Relaxed structures from a DFT study of SiHCH3 adsorbed on Si-terminated Mo5Si3(110)

They can include metastable forms and reference structures, such as a clean host or a free molecule. Learned potentials proposed many of the starting structures, and made any amorphous part.

A slab (CH4Mo30Si25), relaxed in rev-vdW-DF2 with the first 21 atoms held:
60
Lattice="10.0396 0 0 -0.743 10.012 0 0 0 25" pbc="T T F"
Si 9.141 0.834 6
Si 7.344 2.503 6
Si 5.547 4.172 6
Si 3.75 5.84 6
Si 1.953 7.509 6
Si 0.156 9.178 6
Mo 6.842 0.161 7.01
Mo 1.4 1.508 7.01
Mo 3.248 3.498 7.01
Mo 7.846 4.845 7.01
Mo -0.346 6.835 7.01
Mo 4.251 8.183 7.01
Si 4.121 0.834 7.129
Si 0.527 4.172 7.129
Si 6.973 7.509 7.129
Mo 8.93 2.409 8.058
Mo 5.758 2.597 8.058
Mo 5.335 5.746 8.058
Mo 2.164 5.935 8.058
Mo 1.741 9.083 8.058
Mo 8.61 9.272 8.058
Mo 5.009 0.009 9.428
Si 0.779 0.831 9.373
Si 7.47 0.829 9.37
Mo 3.243 1.647 9.423
Mo 1.421 3.339 9.418
Si 3.881 4.165 9.375
Si 7.226 4.185 9.39
Mo 7.862 6.676 9.446
Si 0.263 7.507 9.376
Si 3.633 7.504 9.373
Mo 6.095 8.32 9.43
Mo -0.345 4.982 9.514
Mo 8.929 2.435 10.722
Mo 5.758 2.59 10.712
Mo 5.359 5.73 10.744
Mo 2.141 5.907 10.711
Mo 1.748 9.078 10.709
Mo 8.611 9.264 10.735
Mo 6.833 0.122 11.714
Mo 1.409 1.482 11.725
Mo 3.256 3.479 11.72
Mo 4.264 8.174 11.721
Si 4.12 0.828 11.829
Mo -0.298 6.917 11.824
Si 6.975 7.505 11.808
Si 0.595 4.067 11.871
Mo 7.799 4.794 11.917
Si 9.135 0.851 12.737
Si 3.73 5.834 12.737
Si 7.293 2.41 12.76
Si 5.487 4.128 12.816
Si 2.006 7.526 12.756
Si 0.17 9.225 12.812
H 8.061 4.798 13.73
Si 9.6 5.395 13.672
C 0.094 4.921 15.405
H 1.17 5.115 15.517
H -0.103 3.856 15.593
H 9.587 5.526 16.144

A slab (CH4Mo30Si25), relaxed in rev-vdW-DF2 with the first 21 atoms held:
60
Lattice="10.0396 0 0 -0.743 10.012 0 0 0 25" pbc="T T F"
Si 9.141 0.834 6
Si 7.344 2.503 6
Si 5.547 4.172 6
Si 3.75 5.84 6
Si 1.953 7.509 6
Si 0.156 9.178 6
Mo 6.842 0.161 7.01
Mo 1.4 1.508 7.01
Mo 3.248 3.498 7.01
Mo 7.846 4.845 7.01
Mo -0.346 6.835 7.01
Mo 4.251 8.183 7.01
Si 4.121 0.834 7.129
Si 0.527 4.172 7.129
Si 6.973 7.509 7.129
Mo 8.93 2.409 8.058
Mo 5.758 2.597 8.058
Mo 5.335 5.746 8.058
Mo 2.164 5.935 8.058
Mo 1.741 9.083 8.058
Mo 8.61 9.272 8.058
Mo 5.01 0.01 9.428
Si 0.782 0.828 9.375
Si 7.473 0.828 9.373
Mo 3.246 1.651 9.423
Mo 1.423 3.342 9.418
Si 3.877 4.168 9.373
Si 7.221 4.189 9.376
Mo 7.869 6.684 9.446
Si 0.267 7.502 9.39
Si 3.631 7.508 9.37
Mo 6.098 8.325 9.43
Mo -0.346 4.981 9.513
Mo 8.955 2.433 10.711
Mo 5.764 2.591 10.709
Mo 5.344 5.746 10.735
Mo 2.138 5.934 10.723
Mo 1.749 9.085 10.712
Mo 8.627 9.25 10.745
Mo 6.853 0.148 11.721
Mo 1.42 1.502 11.72
Mo 3.275 3.492 11.726
Mo 4.29 8.195 11.714
Si 4.128 0.837 11.829
Mo 7.767 4.79 11.824
Si 6.977 7.507 11.808
Si 0.635 4.112 11.87
Mo -0.297 6.886 11.917
Si 9.147 0.854 12.737
Si 3.733 5.846 12.737
Si 7.332 2.449 12.757
Si 5.501 4.154 12.811
Si 2.042 7.568 12.761
Si 0.196 9.241 12.815
Si 9.274 5.046 13.673
H -0.283 6.625 13.73
C -0.246 4.547 15.403
H 9.664 3.461 15.518
H 0.808 4.806 15.583
H 9.164 5.056 16.148

A slab (CH4Mo30Si25), relaxed in rev-vdW-DF2 with the first 21 atoms held:
60
Lattice="10.0396 0 0 -0.743 10.012 0 0 0 25" pbc="T T F"
Si 9.141 0.834 6
Si 7.344 2.503 6
Si 5.547 4.172 6
Si 3.75 5.84 6
Si 1.953 7.509 6
Si 0.156 9.178 6
Mo 6.842 0.161 7.01
Mo 1.4 1.508 7.01
Mo 3.248 3.498 7.01
Mo 7.846 4.845 7.01
Mo -0.346 6.835 7.01
Mo 4.251 8.183 7.01
Si 4.121 0.834 7.129
Si 0.527 4.172 7.129
Si 6.973 7.509 7.129
Mo 8.93 2.409 8.058
Mo 5.758 2.597 8.058
Mo 5.335 5.746 8.058
Mo 2.164 5.935 8.058
Mo 1.741 9.083 8.058
Mo 8.61 9.272 8.058
Mo 5.001 0.017 9.426
Si 0.779 0.832 9.38
Si 7.464 0.836 9.38
Mo 3.24 1.652 9.427
Mo 1.41 3.352 9.421
Si 3.877 4.168 9.38
Si 7.232 4.18 9.408
Mo -0.358 4.994 9.431
Mo 7.86 6.685 9.434
Si 0.272 7.496 9.408
Si 3.624 7.513 9.38
Mo 6.09 8.329 9.418
Mo 8.938 2.43 10.729
Mo 5.753 2.593 10.724
Mo 5.357 5.761 10.728
Mo 2.143 5.924 10.729
Mo 1.746 9.089 10.724
Mo 8.596 9.249 10.728
Mo 6.839 0.161 11.738
Mo 1.402 1.511 11.738
Mo 3.245 3.496 11.738
Mo 4.251 8.186 11.738
Si 4.121 0.835 11.832
Si 0.545 4.155 11.798
Si 6.944 7.536 11.798
Mo 7.816 4.824 11.867
Mo -0.326 6.866 11.867
Si 9.141 0.835 12.744
Si 3.749 5.841 12.744
Si 7.348 2.478 12.772
Si 5.52 4.178 12.768
Si 1.978 7.506 12.772
Si 0.148 9.203 12.768
Si 8.672 5.931 13.995
H 0.357 4.3 14.839
H 7.723 6.815 14.768
C -0.364 4.993 15.296
H 9 4.416 15.947
H 0.189 5.706 15.928

A slab (CH4Mo30Si25), relaxed in rev-vdW-DF2 with the first 21 atoms held:
60
Lattice="10.0396 0 0 -0.743 10.012 0 0 0 25" pbc="T T F"
Si 9.141 0.834 6
Si 7.344 2.503 6
Si 5.547 4.172 6
Si 3.75 5.84 6
Si 1.953 7.509 6
Si 0.156 9.178 6
Mo 6.842 0.161 7.01
Mo 1.4 1.508 7.01
Mo 3.248 3.498 7.01
Mo 7.846 4.845 7.01
Mo -0.346 6.835 7.01
Mo 4.251 8.183 7.01
Si 4.121 0.834 7.129
Si 0.527 4.172 7.129
Si 6.973 7.509 7.129
Mo 8.93 2.409 8.058
Mo 5.758 2.597 8.058
Mo 5.335 5.746 8.058
Mo 2.164 5.935 8.058
Mo 1.741 9.083 8.058
Mo 8.61 9.272 8.058
Mo 5.01 0.01 9.428
Si 0.782 0.828 9.375
Si 7.473 0.828 9.373
Mo 3.246 1.65 9.423
Mo 1.423 3.342 9.417
Si 3.877 4.168 9.373
Si 7.222 4.189 9.376
Mo 7.869 6.684 9.446
Si 0.267 7.502 9.39
Si 3.631 7.508 9.37
Mo 6.098 8.325 9.43
Mo -0.346 4.981 9.513
Mo 8.955 2.433 10.711
Mo 5.764 2.591 10.708
Mo 5.344 5.746 10.735
Mo 2.138 5.934 10.723
Mo 1.749 9.084 10.712
Mo 8.627 9.25 10.745
Mo 6.853 0.148 11.721
Mo 1.42 1.502 11.72
Mo 3.275 3.492 11.725
Mo 4.29 8.195 11.714
Si 4.128 0.837 11.829
Mo 7.768 4.79 11.824
Si 6.977 7.507 11.808
Si 0.636 4.112 11.869
Mo -0.297 6.886 11.917
Si 9.147 0.855 12.737
Si 3.733 5.846 12.737
Si 7.331 2.449 12.757
Si 5.501 4.154 12.812
Si 2.042 7.568 12.761
Si 0.195 9.241 12.815
Si 9.276 5.044 13.672
H -0.284 6.624 13.731
C -0.241 4.541 15.401
H 9.68 3.453 15.509
H 0.809 4.809 15.583
H 9.163 5.041 16.147

A slab (CH4Mo30Si25), relaxed in rev-vdW-DF2 with the first 21 atoms held:
60
Lattice="10.0396 0 0 -0.743 10.012 0 0 0 25" pbc="T T F"
Si 9.141 0.834 6
Si 7.344 2.503 6
Si 5.547 4.172 6
Si 3.75 5.84 6
Si 1.953 7.509 6
Si 0.156 9.178 6
Mo 6.842 0.161 7.01
Mo 1.4 1.508 7.01
Mo 3.248 3.498 7.01
Mo 7.846 4.845 7.01
Mo -0.346 6.835 7.01
Mo 4.251 8.183 7.01
Si 4.121 0.834 7.129
Si 0.527 4.172 7.129
Si 6.973 7.509 7.129
Mo 8.93 2.409 8.058
Mo 5.758 2.597 8.058
Mo 5.335 5.746 8.058
Mo 2.164 5.935 8.058
Mo 1.741 9.083 8.058
Mo 8.61 9.272 8.058
Mo 5.008 0.01 9.41
Si 0.781 0.82 9.384
Si 7.468 0.834 9.387
Mo 3.236 1.648 9.409
Mo 1.402 3.348 9.431
Si 3.86 4.194 9.39
Si 7.205 4.177 9.384
Mo -0.359 4.983 9.431
Mo 7.85 6.686 9.409
Si 0.302 7.497 9.39
Si 3.622 7.505 9.413
Mo 6.085 8.333 9.41
Mo 8.937 2.416 10.745
Mo 5.745 2.562 10.723
Mo 8.575 9.257 10.723
Mo 5.328 5.771 10.773
Mo 2.16 5.93 10.81
Mo 1.767 9.078 10.773
Mo 1.4 1.51 11.733
Mo 3.216 3.395 11.714
Mo 7.847 4.845 11.733
Mo -0.447 6.796 11.714
Mo 6.823 0.14 11.79
Si 4.08 0.834 11.778
Si 0.523 4.167 11.835
Si 6.975 7.468 11.778
Mo 4.311 8.246 11.882
Si 5.54 4.118 12.736
Si 0.103 9.167 12.736
Si 9.131 0.825 12.772
Si 7.335 2.492 12.772
Si 3.711 5.651 12.845
Si 1.767 7.456 12.845
H 5.181 9.184 13.19
Si 3.61 7.492 14.19
C 4.009 7.925 15.97
H 5.088 7.797 16.138
H 3.749 8.978 16.151
H 3.454 7.288 16.671
